Relaxed structures from a DFT study of these cases:
- I in place of one Al atom in the top plane of the Al-terminated Al3Ti(110) surface
- I in place of one Al atom 1.1 Å below the Al-terminated Al3Ti(110) surface
- I in place of one Al atom 4.0 Å below the Al-terminated Al3Ti(110) surface
- I in place of one Al atom 5.4 Å below the Al-terminated Al3Ti(110) surface

They can include metastable forms, forms that only their symmetry keeps from distorting, and reference structures, such as a clean host or a free molecule. Many lattices were held, and may come from another functional. Learned potentials proposed many of the starting structures, and made any amorphous part.

A slab (41 Al, 1 I and 12 Ti atoms), relaxed in rev-vdW-DF2 with the first 18 atoms held:
54
Lattice="9.1961 0 0 -4.0263 7.6053 0 0 0 24.3" pbc="T T F"
Al 4.598 0 5.5
Al 6.992 1.268 5.5
Al 0.191 2.535 5.5
Al 2.585 3.803 5.5
Al 4.979 5.07 5.5
Al -1.823 6.338 5.5
Ti 0 0 6.854
Al 2.394 1.268 6.854
Ti 4.789 2.535 6.854
Al -2.013 3.803 6.854
Ti 0.381 5.07 6.854
Al 2.776 6.338 6.854
Al 4.598 0 8.209
Al 6.992 1.268 8.209
Al 0.191 2.535 8.209
Al 2.585 3.803 8.209
Al 4.979 5.07 8.209
Al -1.823 6.338 8.209
Al 9.189 0.007 9.565
Ti 2.397 1.269 9.624
Al 4.792 2.529 9.561
Ti 7.182 3.801 9.626
Al 0.38 5.072 9.566
Ti 2.771 6.341 9.643
Al 0.19 2.534 10.92
Al 2.583 3.805 10.933
Al 4.971 5.074 10.924
Al -1.827 6.339 10.93
Al 0.571 7.602 10.937
Al 6.99 1.265 10.988
Ti 4.785 2.531 12.248
Ti 9.188 0.004 12.265
Al 2.389 1.264 12.304
Al 7.173 3.8 12.304
Ti 0.369 5.072 12.268
Al 2.764 6.352 12.351
Al 0.178 2.537 13.594
Al 2.581 3.79 13.633
Al 4.97 5.07 13.606
Al -1.837 6.352 13.639
Al 0.585 7.602 13.654
Al 6.994 1.277 13.807
Ti 2.347 1.264 15.011
Ti -2.024 3.826 14.983
Al 4.747 2.533 15.09
Ti 2.741 6.303 15.1
Al 5.155 7.575 15.127
Al 0.35 5.078 15.172
Al 0.134 2.504 16.217
Al 4.382 0.032 16.291
Al 2.541 3.763 16.277
Al 4.955 5.004 16.258
Al -1.893 6.266 16.297
I 2.462 7.598 17.825

A slab (41 Al, 1 I and 12 Ti atoms), relaxed in rev-vdW-DF2 with the first 18 atoms held:
54
Lattice="9.1961 0 0 -4.0263 7.6053 0 0 0 24.3" pbc="T T F"
Al 4.598 0 5.5
Al 6.992 1.268 5.5
Al 0.191 2.535 5.5
Al 2.585 3.803 5.5
Al 4.979 5.07 5.5
Al -1.823 6.338 5.5
Ti 0 0 6.854
Al 2.394 1.268 6.854
Ti 4.789 2.535 6.854
Al -2.013 3.803 6.854
Ti 0.381 5.07 6.854
Al 2.776 6.338 6.854
Al 4.598 0 8.209
Al 6.992 1.268 8.209
Al 0.191 2.535 8.209
Al 2.585 3.803 8.209
Al 4.979 5.07 8.209
Al -1.823 6.338 8.209
Al 9.192 0.002 9.566
Ti 2.394 1.267 9.635
Al 4.792 2.533 9.566
Ti -2.011 3.805 9.625
Al 0.381 5.07 9.569
Ti 2.773 6.335 9.625
Al 6.992 1.267 10.934
Al 0.185 2.537 10.934
Al 2.584 3.8 10.939
Al 4.979 5.07 10.931
Al -1.822 6.34 10.939
Al 0.577 7.603 10.934
Al 2.394 1.268 12.321
Ti 4.796 2.538 12.271
Al -2.015 3.814 12.322
Ti 0.381 5.07 12.281
Al 2.776 6.326 12.322
Ti 5.163 7.602 12.271
Al 4.619 0.01 13.624
Al 6.993 1.267 13.61
Al 0.169 2.525 13.625
Al 4.979 5.07 13.625
Al 2.564 3.809 13.659
Al -1.801 6.331 13.66
Ti 2.394 1.267 15.038
Al 4.697 2.613 15.085
Ti 7.191 3.769 15.053
Ti 2.769 6.371 15.054
Al -3.934 7.525 15.086
Al 0.383 5.069 15.189
Al 0.352 2.546 16.231
Al 0.412 7.592 16.23
Al 2.622 3.886 16.332
Al 4.981 5.068 16.298
Al -1.858 6.252 16.333
I 6.988 1.266 16.991

A slab (41 Al, 1 I and 12 Ti atoms), relaxed in rev-vdW-DF2 with the first 18 atoms held:
54
Lattice="9.1961 0 0 -4.0263 7.6053 0 0 0 24.3" pbc="T T F"
Al 4.598 0 5.5
Al 6.992 1.268 5.5
Al 0.191 2.535 5.5
Al 2.585 3.803 5.5
Al 4.979 5.07 5.5
Al -1.823 6.338 5.5
Ti 0 0 6.854
Al 2.394 1.268 6.854
Ti 4.789 2.535 6.854
Al -2.013 3.803 6.854
Ti 0.381 5.07 6.854
Al 2.776 6.338 6.854
Al 4.598 0 8.209
Al 6.992 1.268 8.209
Al 0.191 2.535 8.209
Al 2.585 3.803 8.209
Al 4.979 5.07 8.209
Al -1.823 6.338 8.209
Ti 2.394 1.268 9.617
Al 4.789 2.534 9.563
Al 0.382 5.069 9.559
Al -4.026 7.604 9.563
Ti -2.012 3.803 9.651
Ti 2.774 6.337 9.652
Al 6.992 1.268 10.938
Al 0.19 2.539 10.931
Al 2.582 3.805 10.931
Al 4.979 5.07 10.938
Al -1.819 6.335 10.931
Al 0.571 7.601 10.931
Ti 0.003 0.002 12.249
Ti 4.784 2.533 12.249
Al 2.394 1.267 12.292
Ti 0.381 5.07 12.256
Al -1.996 3.812 12.37
Al 2.758 6.329 12.371
Al 6.991 1.269 13.644
Al 0.188 2.548 13.64
Al 2.575 3.811 13.641
Al 4.979 5.07 13.645
Al -1.814 6.329 13.641
Al 0.573 7.593 13.641
Ti 2.393 1.267 14.98
Al 4.909 2.6 14.997
Al 5.046 7.541 14.997
Ti -1.899 3.864 15.141
Ti 2.658 6.276 15.142
Al 4.499 0.315 16.307
Al 6.99 1.268 16.331
Al 0.285 2.222 16.305
Al 2.789 3.546 16.307
Al 4.977 5.07 16.331
Al -2.03 6.594 16.306
I 0.378 5.07 16.883

A slab (41 Al, 1 I and 12 Ti atoms), relaxed in rev-vdW-DF2 with the first 18 atoms held:
54
Lattice="9.1961 0 0 -4.0263 7.6053 0 0 0 24.3" pbc="T T F"
Al 4.598 0 5.5
Al 6.992 1.268 5.5
Al 0.191 2.535 5.5
Al 2.585 3.803 5.5
Al 4.979 5.07 5.5
Al -1.823 6.338 5.5
Ti 0 0 6.854
Al 2.394 1.268 6.854
Ti 4.789 2.535 6.854
Al -2.013 3.803 6.854
Ti 0.381 5.07 6.854
Al 2.776 6.338 6.854
Al 4.598 0 8.209
Al 6.992 1.268 8.209
Al 0.191 2.535 8.209
Al 2.585 3.803 8.209
Al 4.979 5.07 8.209
Al -1.823 6.338 8.209
Al 4.79 2.534 9.542
Ti 2.375 1.257 9.627
Ti -1.993 3.813 9.627
Al 0.39 5.073 9.575
Al 5.163 7.6 9.575
Ti 2.776 6.338 9.677
Al 4.516 0.093 10.914
Al 6.963 1.389 10.913
Al 0.191 2.535 10.95
Al 2.616 3.683 10.913
Al 5.062 4.978 10.913
Al -1.822 6.338 10.95
Al 2.362 1.25 12.342
Ti 4.79 2.536 12.287
Al -1.978 3.822 12.342
Ti 0.412 5.087 12.297
Ti 5.142 7.591 12.297
I 2.777 6.34 12.368
Al 4.511 0.126 13.711
Al 6.94 1.412 13.71
Al 0.191 2.536 13.67
Al 2.639 3.662 13.71
Al 5.069 4.948 13.71
Al -1.822 6.34 13.669
Ti 2.381 1.262 15.094
Ti -1.999 3.811 15.095
Ti 2.776 6.339 15.053
Al 0.39 5.075 15.207
Al 5.163 7.602 15.206
Al 4.79 2.537 15.3
Al 6.998 1.257 16.334
Al 0.192 2.537 16.326
Al 2.582 3.815 16.334
Al 4.973 5.082 16.334
Al -1.821 6.339 16.326
Al 0.58 7.596 16.334

A slab (41 Al, 1 I and 12 Ti atoms), relaxed in rev-vdW-DF2 with the first 18 atoms held:
54
Lattice="9.1961 0 0 -4.0263 7.6053 0 0 0 24.3" pbc="T T F"
Al 4.598 0 5.5
Al 6.992 1.268 5.5
Al 0.191 2.535 5.5
Al 2.585 3.803 5.5
Al 4.979 5.07 5.5
Al -1.823 6.338 5.5
Ti 0 0 6.854
Al 2.394 1.268 6.854
Ti 4.789 2.535 6.854
Al -2.013 3.803 6.854
Ti 0.381 5.07 6.854
Al 2.776 6.338 6.854
Al 4.598 0 8.209
Al 6.992 1.268 8.209
Al 0.191 2.535 8.209
Al 2.585 3.803 8.209
Al 4.979 5.07 8.209
Al -1.823 6.338 8.209
Al 0.354 5.239 9.534
Al 5.198 7.435 9.535
Al 4.789 2.534 9.57
Ti 2.357 1.278 9.693
Ti -1.975 3.792 9.693
Ti 2.776 6.338 9.667
Al 6.859 1.195 10.957
I 0.191 2.535 11.037
Al 2.719 3.875 10.957
Al 5.009 5.085 10.969
Al -1.823 6.338 10.98
Al 0.542 7.59 10.97
Ti 0.012 0.036 12.298
Ti 4.789 2.535 12.287
Ti 0.368 5.033 12.297
Al 2.534 1.133 12.444
Al 7.043 3.937 12.444
Al 2.776 6.337 12.374
Al 7.006 1.287 13.677
Al 2.571 3.784 13.677
Al 4.936 5.092 13.711
Al -1.822 6.339 13.744
Al 0.615 7.584 13.711
Al 0.191 2.535 13.925
Ti 2.39 1.26 15.117
Ti -2.009 3.81 15.117
Ti 2.776 6.338 15.091
Al 4.789 2.535 15.223
Al 0.384 5.072 15.252
Al 5.168 7.603 15.253
Al 7 1.272 16.336
Al 2.579 3.798 16.336
Al 4.604 0 16.353
Al 4.974 5.071 16.352
Al -1.822 6.338 16.382
Al 0.19 2.536 16.51
